Relaxed structures from a DFT study of Si on C's site at the extrinsic stacking fault on (111) in SiC (F-43m)

They can include metastable forms and reference structures, such as a clean host or a free molecule. Learned potentials proposed many of the starting structures, and made any amorphous part.

A guest at one site (C119Si121), relaxed in r2SCAN:
240
Lattice="9.2414 -5.3355 0 0 10.671 0 0 0 25.1666" pbc="T T T"
C 4.621 -2.667 1.879
C 7.702 -2.668 1.879
C 0.001 0 1.879
C 3.081 0 1.879
C 6.161 0 1.88
C 1.541 2.668 1.879
C 4.622 2.668 1.879
C 7.702 2.668 1.879
C 0.001 5.335 1.879
C 3.081 5.336 1.88
C 6.162 5.336 1.879
C 1.54 8.004 1.879
Si 6.161 -3.557 2.504
Si 1.541 -0.889 2.504
Si 4.621 -0.889 2.504
Si 7.702 -0.89 2.504
Si 0.001 1.779 2.504
Si 3.081 1.779 2.504
Si 6.162 1.779 2.504
Si 1.541 4.446 2.504
Si 4.622 4.447 2.504
Si 7.702 4.447 2.504
Si 0.001 7.114 2.504
Si 3.08 7.114 2.504
C 6.161 -3.556 4.389
C 1.541 -0.889 4.389
C 4.62 -0.888 4.388
C 7.701 -0.89 4.388
C 0.001 1.779 4.389
C 3.082 1.779 4.389
C 6.163 1.779 4.388
C 1.541 4.445 4.388
C 4.622 4.447 4.388
C 7.702 4.446 4.389
C 0.001 7.113 4.389
C 3.08 7.114 4.388
Si 7.701 -4.446 5.013
Si 3.081 -1.778 5.013
Si 6.16 -1.777 5.012
Si 1.541 0.89 5.013
Si 4.623 0.891 5.012
Si 7.702 0.887 5.012
Si 0.001 3.557 5.013
Si 3.083 3.558 5.012
Si 6.162 3.557 5.013
Si 1.541 6.223 5.012
Si 4.62 6.226 5.012
Si 0.001 8.892 5.013
C 7.701 -4.445 6.897
C 3.081 -1.778 6.898
C 6.158 -1.777 6.896
C 1.542 0.89 6.897
C 4.625 0.892 6.896
C 7.702 0.885 6.896
C 0.001 3.557 6.898
C 3.085 3.559 6.896
C 6.162 3.557 6.898
C 1.54 6.221 6.896
C 4.618 6.227 6.896
C 0.001 8.891 6.897
Si 4.62 -2.667 7.526
Si 7.696 -2.665 7.518
Si 0.001 0 7.52
Si 3.086 0.003 7.518
Si 6.162 0 7.526
Si 1.546 2.671 7.518
Si 4.623 2.669 7.526
Si 7.702 2.662 7.518
Si 0.001 5.334 7.526
Si 3.081 5.336 7.526
Si 6.156 5.339 7.518
Si 1.541 7.997 7.518
C 4.621 -2.667 9.414
C 7.692 -2.66 9.397
C 0.001 0 9.409
C 3.092 0.005 9.397
C 6.162 0 9.413
C 1.551 2.675 9.397
C 4.622 2.668 9.414
C 7.7 2.656 9.397
C 0.001 5.335 9.414
C 3.081 5.336 9.413
C 6.15 5.341 9.397
C 1.542 7.991 9.397
Si 6.161 -3.556 10.043
Si 1.566 -0.904 10.004
Si 4.624 -0.889 10.046
Si 7.701 -0.886 10.046
Si 0.001 1.808 10.004
Si 3.082 1.779 10.043
Si 6.16 1.776 10.046
Si 1.542 4.449 10.046
Si 4.619 4.446 10.046
Si 7.677 4.432 10.004
Si 0.001 7.113 10.043
Si 3.083 7.112 10.046
C 6.161 -3.556 11.942
C 1.581 -0.912 11.877
C 4.625 -0.89 11.94
C 7.701 -0.886 11.94
C 0.001 1.825 11.877
C 3.082 1.779 11.942
C 6.159 1.776 11.94
C 1.542 4.45 11.94
C 4.618 4.446 11.94
C 7.662 4.423 11.877
C 0.001 7.113 11.942
C 3.084 7.111 11.94
Si 0.001 0 12.293
Si 4.619 -2.666 12.573
Si 7.697 -2.663 12.567
Si 3.088 0.002 12.567
Si 6.162 0 12.569
Si 1.545 2.673 12.567
Si 4.624 2.669 12.573
Si 7.7 2.661 12.567
Si 0.001 5.333 12.573
Si 3.081 5.336 12.569
Si 6.155 5.337 12.567
Si 1.543 7.997 12.567
Si 0.001 0 14.442
C 4.615 -2.664 14.465
C 7.664 -2.604 14.462
C 3.155 0.001 14.462
C 6.162 0 14.455
C 7.666 2.604 14.462
C 1.578 2.731 14.462
C 4.628 2.672 14.465
C 0.001 5.328 14.465
C 3.081 5.336 14.455
C 6.088 5.337 14.462
C 1.577 7.94 14.462
Si 3.08 -1.778 15.106
Si 6.137 -1.747 15.096
Si 4.661 0.895 15.096
Si 7.687 0.852 15.096
Si 0.001 3.556 15.106
Si 3.106 3.589 15.096
Si 6.163 3.558 15.106
Si 1.556 6.188 15.096
Si 4.582 6.231 15.096
Si 7.495 -4.326 15.182
Si 1.748 1.009 15.182
Si 0 8.654 15.182
C 3.075 -1.775 17.003
C 6.154 -1.772 16.996
C 4.631 0.893 16.996
C 7.7 0.88 16.996
C 0.001 3.55 17.003
C 3.089 3.564 16.996
C 6.168 3.561 17.003
C 1.543 6.215 16.996
C 4.612 6.228 16.996
C 7.662 -4.423 17.053
C 1.581 0.913 17.053
C 0.001 8.847 17.053
Si 4.618 -2.665 17.624
Si 7.692 -2.652 17.647
Si 0.001 0 17.603
Si 3.1 0.001 17.648
Si 6.161 0 17.629
Si 1.551 2.684 17.647
Si 4.625 2.67 17.624
Si 7.693 2.651 17.647
Si 0.001 5.332 17.624
Si 3.081 5.336 17.629
Si 6.143 5.337 17.647
Si 1.549 7.987 17.647
C 4.622 -2.668 19.513
C 7.7 -2.658 19.526
C 0.001 0 19.501
C 3.09 -0.003 19.526
C 6.161 0 19.516
C 1.542 2.677 19.526
C 4.62 2.667 19.513
C 7.694 2.662 19.526
C 0.001 5.337 19.513
C 3.081 5.336 19.516
C 6.153 5.332 19.526
C 1.548 7.998 19.526
Si 6.161 -3.556 20.144
Si 1.541 -0.889 20.138
Si 4.625 -0.892 20.147
Si 7.702 -0.884 20.147
Si 0.001 1.78 20.138
Si 3.082 1.779 20.144
Si 6.157 1.777 20.147
Si 4.617 4.444 20.147
Si 7.701 4.446 20.138
Si 1.54 4.452 20.147
Si 0.001 7.113 20.144
Si 3.086 7.112 20.147
C 6.161 -3.557 22.028
C 1.54 -0.889 22.024
C 4.623 -0.891 22.03
C 7.702 -0.886 22.03
C 0.001 1.778 22.024
C 3.081 1.779 22.028
C 6.159 1.778 22.03
C 1.541 4.449 22.03
C 4.619 4.445 22.03
C 7.702 4.447 22.024
C 0.001 7.114 22.028
C 3.083 7.113 22.03
Si 7.702 -4.446 22.651
Si 3.081 -1.778 22.652
Si 6.163 -1.778 22.654
Si 1.54 0.889 22.651
Si 4.62 0.889 22.654
Si 7.701 0.891 22.654
Si 0.001 3.558 22.652
Si 3.08 3.557 22.654
Si 6.161 3.557 22.652
Si 1.541 6.226 22.654
Si 4.622 6.224 22.654
Si 0.001 8.893 22.651
C 7.702 -4.446 24.536
C 3.081 -1.778 24.536
C 6.162 -1.778 24.538
C 1.541 0.889 24.536
C 4.621 0.889 24.538
C 7.702 0.89 24.538
C 0.001 3.557 24.536
C 3.08 3.557 24.538
C 6.162 3.557 24.536
C 1.541 6.226 24.538
C 4.622 6.225 24.538
C 0.001 8.893 24.536
Si 4.621 -2.667 25.162
Si 7.702 -2.668 25.162
Si 0.001 0 25.161
Si 3.08 0 25.162
Si 6.161 0 25.162
Si 1.54 2.668 25.162
Si 4.621 2.668 25.162
Si 7.702 2.669 25.162
Si 0.001 5.336 25.162
Si 3.081 5.336 25.162
Si 6.162 5.336 25.162
Si 1.54 8.004 25.162

A guest at one site (C119Si121), relaxed in r2SCAN:
240
Lattice="9.2414 -5.3355 0 0 10.671 0 0 0 25.1666" pbc="T T T"
C 7.7 -2.667 1.874
C 0.002 0.001 1.871
C 3.081 -0.001 1.872
C 6.16 0.001 1.871
C 1.54 2.668 1.872
C 4.622 2.668 1.872
C 7.703 2.668 1.874
C -0.001 5.336 1.874
C 3.081 5.333 1.871
C 6.163 5.336 1.874
C 1.541 8.001 1.874
C 4.621 8.001 1.874
Si 6.161 -3.557 2.501
Si 1.541 -0.89 2.497
Si 4.621 -0.89 2.497
Si 7.698 -0.888 2.497
Si 0 1.779 2.497
Si 3.081 1.778 2.496
Si 6.162 1.779 2.497
Si 1.54 4.446 2.497
Si 4.622 4.446 2.497
Si 7.705 4.448 2.497
Si 0 7.114 2.501
Si 3.081 7.11 2.497
C 6.161 -3.557 4.389
C 4.62 -0.892 4.38
C 7.695 -0.886 4.38
C -0.001 1.78 4.38
C 3.081 1.778 4.38
C 6.163 1.78 4.38
C 1.538 4.446 4.38
C 4.623 4.446 4.38
C 7.708 4.45 4.38
C 0 7.114 4.389
C 3.081 7.106 4.38
C 1.542 9.779 4.38
Si 7.704 -4.445 5.012
Si 6.159 -1.778 5.012
Si 9.233 -1.774 4.998
Si 1.539 0.888 5.002
Si 4.623 0.888 5.002
Si 7.699 0.891 5.012
Si 3.081 3.558 5.002
Si 6.17 3.562 4.998
Si 1.54 6.221 5.012
Si 4.621 6.221 5.012
Si 0.003 8.893 5.012
Si 3.081 8.882 4.998
C 7.706 -4.443 6.901
C 6.156 -1.777 6.901
C 9.224 -1.769 6.875
C 1.539 0.888 6.885
C 4.622 0.888 6.885
C 7.698 0.892 6.901
C 3.081 3.558 6.885
C 6.179 3.567 6.875
C 1.54 6.219 6.901
C 4.622 6.219 6.901
C 0.006 8.894 6.901
C 3.081 8.872 6.875
Si 7.697 -2.664 7.524
Si 0.005 0.002 7.529
Si 3.081 -0.027 7.483
Si 6.157 0.002 7.529
Si 9.236 0.001 7.524
Si 1.518 2.681 7.483
Si 4.644 2.681 7.483
Si 7.706 2.672 7.524
Si 3.081 5.33 7.529
Si 6.168 5.337 7.524
Si 1.542 7.997 7.524
Si 4.619 7.997 7.524
C 3.081 -0.045 9.346
C 1.502 2.69 9.346
C 4.659 2.689 9.346
C 7.696 -2.662 9.413
C 0.007 0.004 9.423
C 6.155 0.004 9.423
C 9.234 0.002 9.413
C 7.707 2.673 9.413
C 3.081 5.327 9.423
C 6.169 5.337 9.413
C 1.543 7.995 9.413
C 4.619 7.995 9.413
Si 3.081 1.778 9.788
Si 6.161 -3.557 10.049
Si 9.236 -3.548 10.046
Si 4.616 -0.9 10.046
Si 6.167 1.788 10.046
Si 1.529 4.446 10.046
Si 4.632 4.446 10.046
Si 0 7.114 10.049
Si 1.546 9.771 10.046
Si 7.696 -0.886 10.053
Si 7.708 4.449 10.053
Si 3.081 7.107 10.053
C 6.161 -3.557 11.946
C 9.169 -3.55 11.948
C 4.651 -0.957 11.948
C 6.235 1.786 11.948
C 1.497 4.505 11.948
C 4.664 4.505 11.948
C 0.001 7.114 11.946
C 1.511 9.714 11.948
C 7.692 -0.884 11.95
Si 3.081 1.778 11.953
C 7.712 4.452 11.95
C 3.081 7.102 11.95
Si 7.662 -2.657 12.579
Si 0.006 0.003 12.577
Si 6.156 0.003 12.577
Si 9.212 0.029 12.579
Si 7.742 2.679 12.579
Si 3.081 5.329 12.577
Si 6.191 5.364 12.579
Si 1.531 7.963 12.579
Si 4.631 7.963 12.579
Si 3.081 -0.243 12.672
Si 1.33 2.789 12.672
Si 4.831 2.789 12.672
C 7.692 -2.661 14.473
C 0.004 0.002 14.468
C 3.081 -0.046 14.537
C 6.157 0.002 14.468
C 9.231 0.004 14.473
C 1.501 2.69 14.537
C 4.661 2.69 14.537
C 7.711 2.675 14.473
C 3.081 5.331 14.468
C 6.172 5.34 14.473
C 1.542 7.991 14.473
C 4.619 7.991 14.473
Si 7.706 -4.439 15.106
Si 6.153 -1.779 15.106
Si 9.214 -1.763 15.144
Si 1.537 0.886 15.113
Si 4.625 0.886 15.113
Si 7.698 0.897 15.106
Si 3.081 3.561 15.113
Si 6.19 3.573 15.144
Si 1.536 6.217 15.106
Si 4.626 6.217 15.106
Si 0.009 8.892 15.106
Si 3.081 8.86 15.144
C 7.705 -4.442 17
C 6.156 -1.778 17
C 9.227 -1.77 17.023
C 1.541 0.889 17.003
C 4.621 0.889 17.003
C 7.698 0.894 17
C 3.081 3.557 17.003
C 6.177 3.565 17.023
C 1.538 6.219 17
C 4.624 6.219 17
C 0.006 8.893 17
C 3.081 8.875 17.023
Si 7.694 -2.666 17.633
Si 0.002 0.001 17.626
Si 3.081 -0.005 17.626
Si 6.16 0.001 17.626
Si 9.236 0.005 17.633
Si 1.537 2.67 17.626
Si 4.625 2.67 17.626
Si 7.709 2.67 17.633
Si 3.081 5.333 17.626
Si 6.167 5.34 17.633
Si 1.539 7.996 17.633
Si 4.623 7.996 17.633
C 7.698 -2.669 19.516
C 0 0 19.51
C 3.081 -0.001 19.51
C 6.161 0 19.51
C 1.54 2.668 19.51
C 4.622 2.668 19.51
C 7.705 2.667 19.516
C -0.001 5.338 19.516
C 3.081 5.335 19.51
C 6.163 5.338 19.516
C 1.539 8 19.516
C 4.623 8 19.516
Si 6.161 -3.557 20.144
Si 1.541 -0.89 20.137
Si 4.621 -0.89 20.137
Si 7.701 -0.889 20.139
Si 0 1.778 20.137
Si 3.081 1.778 20.135
Si 6.162 1.778 20.137
Si 1.54 4.446 20.137
Si 4.622 4.446 20.137
Si 7.703 4.446 20.139
Si 0 7.114 20.144
Si 3.081 7.113 20.139
C 6.161 -3.557 22.026
C 1.541 -0.89 22.021
C 4.621 -0.89 22.021
C 7.701 -0.889 22.023
C 0 1.778 22.021
C 3.081 1.778 22.019
C 6.162 1.778 22.021
C 1.541 4.446 22.021
C 4.621 4.446 22.021
C 7.702 4.446 22.022
C 0 7.114 22.026
C 3.081 7.113 22.022
Si 7.702 -4.446 22.648
Si 3.081 -1.779 22.646
Si 6.161 -1.779 22.648
Si 1.541 0.889 22.645
Si 4.621 0.889 22.645
Si 7.701 0.889 22.648
Si 0 3.557 22.646
Si 3.081 3.556 22.645
Si 6.162 3.557 22.646
Si 1.541 6.224 22.648
Si 4.621 6.224 22.648
Si 0.001 8.892 22.648
C 7.702 -4.446 24.531
C 3.081 -1.779 24.531
C 6.161 -1.779 24.531
C 1.541 0.889 24.529
C 4.621 0.889 24.529
C 7.701 0.889 24.531
C 0 3.557 24.531
C 3.081 3.556 24.529
C 6.162 3.557 24.531
C 1.541 6.224 24.531
C 4.621 6.224 24.532
C 0.001 8.892 24.531
Si 4.621 -2.669 25.156
Si 7.701 -2.668 25.156
Si 0.001 0 25.155
Si 3.081 0 25.155
Si 6.16 0 25.155
Si 1.541 2.667 25.155
Si 4.621 2.667 25.155
Si 7.702 2.668 25.156
Si 0 5.335 25.156
Si 3.081 5.334 25.155
Si 6.162 5.335 25.156
Si 1.541 8.002 25.156

A guest at one site (C119Si121), relaxed in r2SCAN:
240
Lattice="9.2414 -5.3355 0 0 10.671 0 0 0 25.1666" pbc="T T T"
Si 7.704 -2.671 0.005
Si 3.08 -0.001 0.002
Si 6.162 -0.002 0
Si 1.54 2.666 0.002
Si 4.618 2.665 0.005
Si 7.699 2.666 0
Si 0 5.336 0
Si 3.08 5.336 0
Si 6.159 5.333 0
Si 1.54 8.005 0.005
Si 4.622 8.001 0
Si 0 10.67 0.002
C 7.702 -2.67 1.888
C 3.08 -0.001 1.886
C 6.161 -0.002 1.885
C 1.54 2.666 1.886
C 4.619 2.665 1.888
C 7.701 2.666 1.885
C 0 5.335 1.885
C 3.08 5.335 1.885
C 6.16 5.334 1.885
C 1.54 8.003 1.888
C 4.621 8.001 1.885
C 0 10.67 1.886
Si 1.54 -0.89 2.512
Si 4.621 -0.891 2.51
Si 7.702 -0.891 2.51
Si 0.001 1.777 2.512
Si 3.08 1.777 2.512
Si 6.16 1.777 2.51
Si 1.54 4.445 2.51
Si 4.62 4.444 2.51
Si 7.701 4.445 2.51
Si 0 7.113 2.51
Si 3.08 7.113 2.51
Si 6.161 7.112 2.51
C 1.54 -0.89 4.396
C 4.621 -0.891 4.394
C 7.701 -0.891 4.394
C 0 1.777 4.396
C 3.08 1.777 4.396
C 6.161 1.777 4.394
C 1.54 4.445 4.394
C 4.621 4.445 4.394
C 7.701 4.445 4.394
C 0 7.113 4.394
C 3.081 7.113 4.394
C 6.161 7.113 4.394
Si 6.161 -1.78 5.019
Si 1.54 0.888 5.021
Si 4.621 0.888 5.019
Si 7.701 0.888 5.018
Si 0 3.556 5.019
Si 3.081 3.556 5.019
Si 6.161 3.556 5.019
Si 1.54 6.223 5.019
Si 4.621 6.223 5.018
Si 7.701 6.223 5.019
Si 0 8.891 5.019
Si 3.081 8.891 5.019
C 7.701 -4.447 6.904
C 6.161 -1.779 6.903
C 1.54 0.889 6.905
C 4.622 0.889 6.904
C 7.701 0.889 6.9
C 0 3.557 6.904
C 3.081 3.557 6.904
C 6.162 3.557 6.903
C 1.54 6.224 6.903
C 4.621 6.224 6.9
C 0 8.891 6.904
C 3.081 8.891 6.904
Si 7.7 -2.668 7.528
Si 3.082 -0.001 7.528
Si 6.163 0 7.527
Si 9.24 0.001 7.527
Si 1.541 2.668 7.528
Si 4.622 2.668 7.528
Si 7.701 2.665 7.527
Si 3.082 5.336 7.527
Si 6.159 5.336 7.527
Si 1.541 8.001 7.528
Si 4.621 8.001 7.527
Si 0 10.67 7.528
C 7.7 -2.667 9.412
C 3.083 -0.001 9.411
C 6.165 0.001 9.41
C 9.239 0.003 9.41
C 1.541 2.671 9.411
C 4.623 2.669 9.412
C 7.7 2.664 9.41
C 3.083 5.339 9.41
C 6.157 5.336 9.41
C 9.239 5.334 9.411
C 1.541 8.002 9.412
C 4.623 8 9.41
Si 6.162 -3.558 10.046
Si 9.239 -3.555 10.037
Si 4.629 -0.894 10.033
Si 7.703 -0.889 10.046
Si 3.083 1.78 10.037
Si 6.16 1.777 10.046
Si 4.619 4.446 10.046
Si 7.693 4.442 10.034
Si 1.541 4.456 10.033
Si 0 7.116 10.046
Si 3.082 7.116 10.046
Si 1.541 9.78 10.037
C 6.165 -3.56 11.939
C 9.24 -3.555 11.925
C 1.54 -0.89 11.925
C 4.639 -0.899 11.915
C 7.706 -0.89 11.939
C 3.082 1.78 11.925
C 6.158 1.776 11.939
C 9.24 1.784 11.939
C 4.616 4.446 11.939
C 7.684 4.437 11.915
C 1.54 4.468 11.915
C 3.082 7.12 11.939
Si 3.103 -0.012 12.52
Si 1.54 2.695 12.52
Si 9.219 5.323 12.52
Si 4.627 -2.668 12.562
Si 7.705 -2.669 12.566
Si 6.166 -0.004 12.562
Si 4.617 2.666 12.566
Si 7.695 2.667 12.562
Si 0.002 5.343 12.562
Si 3.079 5.343 12.562
Si 6.157 5.332 12.562
Si 1.54 8.009 12.566
C 3.118 -0.02 14.383
C 1.54 2.712 14.384
C 9.204 5.315 14.383
C 4.629 -2.669 14.45
C 7.708 -2.67 14.46
C 6.167 -0.005 14.45
C 4.614 2.665 14.46
C 7.693 2.667 14.45
C 0.002 5.345 14.45
C 3.078 5.345 14.45
C 6.155 5.331 14.45
C 1.54 8.012 14.46
Si 1.54 0.891 14.828
Si 3.092 -1.778 15.083
Si 6.167 -1.781 15.09
Si 4.627 0.881 15.083
Si 7.701 0.891 15.086
Si 0.005 3.568 15.083
Si 3.075 3.568 15.083
Si 6.155 3.555 15.09
Si 9.23 3.558 15.083
Si 1.54 6.233 15.09
Si 4.621 6.226 15.086
Si 7.695 6.217 15.083
C 6.171 -1.783 16.987
C 9.212 -1.71 16.985
Si 1.54 0.89 16.992
C 4.694 0.882 16.985
C 7.701 0.89 16.983
C 9.198 3.499 16.985
C 3.11 3.625 16.985
C 6.151 3.552 16.987
C 1.54 6.237 16.987
C 4.62 6.226 16.983
C 7.628 6.218 16.985
C 3.124 8.834 16.985
Si 7.707 -2.67 17.614
Si 6.201 -0.01 17.616
Si 9.231 0.041 17.616
Si 7.671 2.64 17.616
Si 4.615 2.666 17.614
Si 6.121 5.325 17.616
Si 3.09 5.377 17.616
Si 1.54 8.011 17.614
Si 4.65 7.976 17.616
Si 3.291 -0.12 17.711
Si 1.54 2.911 17.711
Si 9.031 5.215 17.711
C 4.631 -2.672 19.511
C 7.705 -2.67 19.505
C 6.17 -0.007 19.511
C 4.616 2.666 19.505
C 7.69 2.664 19.511
C 0.002 5.348 19.511
C 3.078 5.348 19.511
C 6.151 5.329 19.511
C 1.54 8.009 19.505
C 3.121 -0.023 19.577
C 1.54 2.715 19.577
C 9.201 5.313 19.577
Si 9.237 -3.554 20.148
Si 7.709 -0.89 20.139
Si 3.084 1.781 20.148
Si 6.156 1.772 20.139
Si 9.238 1.787 20.139
Si 4.612 4.446 20.139
Si 3.084 7.122 20.139
Si 6.166 7.107 20.139
Si 1.54 9.777 20.148
Si 4.649 -0.905 20.178
Si 7.673 4.43 20.178
Si 1.54 4.479 20.178
C 9.24 -3.557 22.034
C 7.705 -0.892 22.027
C 3.081 1.779 22.034
C 6.157 1.775 22.027
C 9.24 1.783 22.027
C 4.616 4.444 22.027
C 3.081 7.119 22.027
C 6.165 7.111 22.027
C 1.54 9.78 22.034
C 4.636 -0.899 22.053
C 7.685 4.437 22.053
C 1.54 4.464 22.053
Si 3.083 -1.779 22.661
Si 6.171 -1.785 22.665
Si 1.54 0.889 22.657
Si 4.621 0.886 22.661
Si 7.701 0.889 22.652
Si 0.002 3.559 22.661
Si 3.078 3.559 22.661
Si 6.15 3.55 22.665
Si 9.238 3.557 22.661
Si 1.54 6.236 22.665
Si 4.62 6.224 22.652
Si 7.7 6.221 22.661
C 3.081 -1.78 24.545
C 6.166 -1.783 24.547
C 1.54 0.888 24.542
C 4.621 0.887 24.545
C 7.701 0.888 24.538
C 0 3.556 24.544
C 3.08 3.556 24.544
C 6.155 3.552 24.547
C 1.54 6.23 24.547
C 4.62 6.224 24.538
C 7.701 6.223 24.545
C -0.001 8.891 24.545

A guest at one site (C119Si121), relaxed in r2SCAN:
240
Lattice="9.2414 -5.3355 0 0 10.671 0 0 0 25.1666" pbc="T T T"
C 4.614 -2.665 1.865
C 7.699 -2.668 1.866
C 0 -0.001 1.867
C 3.082 0.001 1.866
C 6.161 -0.001 1.873
C 1.542 2.667 1.866
C 4.627 2.671 1.865
C 7.702 2.665 1.866
C 0 5.327 1.865
C 3.081 5.335 1.873
C 6.16 5.336 1.866
C 1.54 8.001 1.866
Si 6.153 -3.553 2.484
Si 1.542 -0.891 2.489
Si 4.619 -0.888 2.497
Si 7.701 -0.892 2.497
Si 0 1.78 2.489
Si 3.089 1.783 2.484
Si 6.163 1.779 2.497
Si 1.541 4.443 2.497
Si 4.623 4.447 2.497
Si 7.7 4.445 2.489
Si 0 7.103 2.484
Si 3.078 7.114 2.497
C 6.144 -3.548 4.36
C 1.542 -0.891 4.373
C 4.618 -0.887 4.385
C 7.7 -0.894 4.385
C 0 1.78 4.373
C 3.098 1.788 4.36
C 6.165 1.779 4.385
C 1.542 4.441 4.385
C 4.624 4.448 4.385
C 7.7 4.444 4.373
C 0 7.093 4.36
C 3.077 7.114 4.386
Si 7.677 -4.433 4.97
Si 3.079 -1.778 5.013
Si 6.156 -1.778 5.01
Si 1.565 0.903 4.97
Si 4.624 0.892 5.01
Si 7.703 0.884 5.01
Si 0 3.554 5.013
Si 3.085 3.557 5.01
Si 6.163 3.557 5.013
Si 1.539 6.219 5.01
Si 4.617 6.228 5.01
Si 0 8.864 4.97
C 7.66 -4.423 6.836
C 1.581 0.912 6.836
C 0 8.844 6.836
C 3.08 -1.779 6.906
C 6.156 -1.778 6.9
C 4.624 0.892 6.9
C 7.702 0.884 6.9
C 0 3.556 6.906
C 3.085 3.558 6.9
C 6.161 3.556 6.906
C 1.539 6.219 6.9
C 4.617 6.227 6.9
Si 0 -0.001 7.261
Si 4.622 -2.669 7.536
Si 7.698 -2.662 7.529
Si 3.088 -0.001 7.529
Si 6.161 -0.001 7.529
Si 1.543 2.674 7.529
Si 4.62 2.666 7.536
Si 7.697 2.661 7.529
Si 0 5.336 7.536
Si 3.081 5.335 7.529
Si 6.154 5.334 7.529
Si 1.545 7.996 7.529
C 4.627 -2.672 9.429
C 7.665 -2.605 9.426
Si 0 -0.001 9.409
C 3.154 -0.001 9.426
C 6.161 -0.001 9.417
C 7.664 2.603 9.426
C 1.577 2.731 9.426
C 4.614 2.663 9.429
C 0 5.342 9.429
C 3.081 5.335 9.417
C 6.087 5.334 9.426
C 1.577 7.939 9.426
Si 6.162 -3.558 10.069
Si 1.749 -1.01 10.145
Si 4.661 -0.896 10.059
Si 7.686 -0.853 10.059
Si 6.136 1.746 10.059
Si 3.08 1.777 10.069
Si 0 2.018 10.145
Si 7.493 4.325 10.145
Si 4.581 4.44 10.059
Si 1.556 4.483 10.059
Si 0 7.114 10.069
Si 3.105 7.081 10.059
C 6.167 -3.561 11.966
C 1.58 -0.913 12.016
C 4.63 -0.893 11.959
C 7.699 -0.88 11.959
C 0 1.824 12.016
C 3.075 1.774 11.966
C 6.154 1.771 11.959
C 4.611 4.442 11.959
C 7.662 4.422 12.016
C 1.543 4.455 11.959
C 0 7.12 11.966
C 3.088 7.106 11.959
Si 4.624 -2.671 12.587
Si 7.693 -2.652 12.61
Si 0 -0.001 12.566
Si 3.099 -0.002 12.61
Si 6.161 -0.001 12.592
Si 1.549 2.684 12.61
Si 4.617 2.665 12.587
Si 7.691 2.651 12.61
Si 0 5.339 12.587
Si 3.081 5.335 12.592
Si 6.142 5.334 12.61
Si 1.551 7.987 12.61
C 4.62 -2.668 14.475
C 7.694 -2.663 14.488
C 0 -0.001 14.463
C 3.089 0.003 14.488
C 6.161 -0.001 14.478
C 1.548 2.673 14.488
C 4.622 2.668 14.475
C 7.7 2.658 14.488
C 0 5.333 14.475
C 3.081 5.335 14.478
C 6.152 5.338 14.488
C 1.542 7.993 14.488
Si 7.701 -4.447 15.105
Si 3.082 -1.78 15.11
Si 6.156 -1.777 15.114
Si 1.541 0.889 15.105
Si 4.625 0.892 15.114
Si 7.702 0.883 15.114
Si 0 3.557 15.11
Si 3.086 3.558 15.114
Si 6.16 3.556 15.11
Si 1.54 6.219 15.114
Si 4.617 6.227 15.114
Si 0 8.891 15.105
C 7.702 -4.447 16.996
C 3.081 -1.779 17
C 6.158 -1.778 17.002
C 1.54 0.888 16.996
C 4.623 0.891 17.002
C 7.702 0.885 17.002
C 0 3.556 17
C 3.084 3.557 17.002
C 6.161 3.556 17
C 1.54 6.221 17.002
C 4.619 6.226 17.002
C 0 8.892 16.996
Si 4.619 -2.668 17.626
Si 7.701 -2.669 17.621
Si 0 -0.001 17.62
Si 3.081 0 17.621
Si 6.161 -0.001 17.626
Si 1.541 2.667 17.621
Si 4.622 2.668 17.626
Si 7.702 2.666 17.621
Si 0 5.333 17.626
Si 3.081 5.335 17.626
Si 6.161 5.336 17.621
Si 1.54 8.002 17.621
C 4.62 -2.668 19.508
C 7.701 -2.669 19.505
C 0 -0.001 19.504
C 3.081 0 19.505
C 6.161 -0.001 19.508
C 1.541 2.667 19.505
C 4.622 2.667 19.508
C 7.702 2.667 19.505
C 0 5.334 19.508
C 3.081 5.335 19.508
C 6.161 5.335 19.505
C 1.54 8.002 19.505
Si 6.161 -3.558 20.132
Si 1.54 -0.89 20.13
Si 4.62 -0.889 20.132
Si 7.701 -0.891 20.132
Si 0 1.777 20.13
Si 3.081 1.778 20.132
Si 6.162 1.778 20.132
Si 1.541 4.445 20.132
Si 4.621 4.446 20.132
Si 7.702 4.446 20.13
Si 0 7.113 20.132
Si 3.08 7.113 20.132
C 6.161 -3.557 22.016
C 1.54 -0.89 22.014
C 4.62 -0.889 22.016
C 7.701 -0.891 22.016
C 0 1.777 22.014
C 3.081 1.778 22.016
C 6.162 1.778 22.016
C 1.541 4.445 22.016
C 4.621 4.446 22.016
C 7.702 4.446 22.014
C 0 7.113 22.016
C 3.08 7.113 22.016
Si 7.701 -4.447 22.64
Si 3.08 -1.779 22.64
Si 6.16 -1.779 22.641
Si 1.54 0.889 22.64
Si 4.621 0.889 22.641
Si 7.701 0.888 22.641
Si 0 3.555 22.64
Si 3.081 3.557 22.641
Si 6.162 3.557 22.64
Si 1.54 6.223 22.641
Si 4.62 6.224 22.641
Si 0 8.892 22.64
C 7.701 -4.447 24.524
C 3.079 -1.778 24.523
C 6.16 -1.779 24.526
C 1.541 0.889 24.524
C 4.622 0.889 24.526
C 7.701 0.887 24.526
C 0 3.554 24.523
C 3.082 3.557 24.526
C 6.163 3.557 24.523
C 1.54 6.223 24.526
C 4.62 6.225 24.526
C 0 8.892 24.524
Si 4.618 -2.667 25.149
Si 7.701 -2.668 25.149
Si 0 -0.001 25.149
Si 3.081 0 25.149
Si 1.541 2.667 25.149
Si 4.624 2.669 25.149
Si 7.701 2.666 25.149
Si 0 5.331 25.149
Si 6.16 5.335 25.149
Si 1.54 8.002 25.149
Si 6.161 -0.001 25.153
Si 3.081 5.335 25.153
